Relaxed surfaces of ONi5Cu12 (P-4m2)

Miller indices refer to the conventional cell with roughly a = 3.5 Å, c = 31.3 Å. A slab's termination, or an adsorbate's site, needn't be the most stable one. Unless it was free, the lattice is the bulk crystal's, which may come from another functional.

A (001) slab (24 Cu, 10 Ni and 2 O atoms, net moment 7.4 μB), relaxed in r2SCAN with the first 26 atoms held:
36
Lattice="3.5595 0 0 0 3.5595 0 0 0 44.0629" pbc="T T F"
Ni 0 0 11.282
Ni 1.78 1.78 11.283
Cu 1.78 0 13.043
Cu 0 1.78 13.043
Cu 0 0 14.836
Cu 1.78 1.78 14.837
Cu 1.78 0 16.633
Cu 0 1.78 16.633
Cu 0 0 18.432
Cu 1.78 1.78 18.433
Cu 1.78 0 20.232
Cu 0 1.78 20.231
Cu 0 0 22.031
Cu 1.78 1.78 22.031
Cu 1.78 0 23.831
Cu 0 1.78 23.831
Cu 0 0 25.63
Cu 1.78 1.78 25.63
Cu 1.78 0 27.43
Cu 0 1.78 27.43
Cu 0 0 29.226
Cu 1.78 1.78 29.226
Cu 1.78 0 31.02
Cu 0 1.78 31.02
Ni 0 0 32.781
Ni 1.78 1.78 32.779
O 0 1.78 7.098
Ni 0 0 7.833
Cu 1.78 1.78 7.832
Ni 1.78 0 9.616
Ni 0 1.78 9.641
Ni 1.78 0 34.422
Ni 0 1.78 34.447
Ni 0 0 36.23
Cu 1.78 1.78 36.231
O 1.78 0 36.964
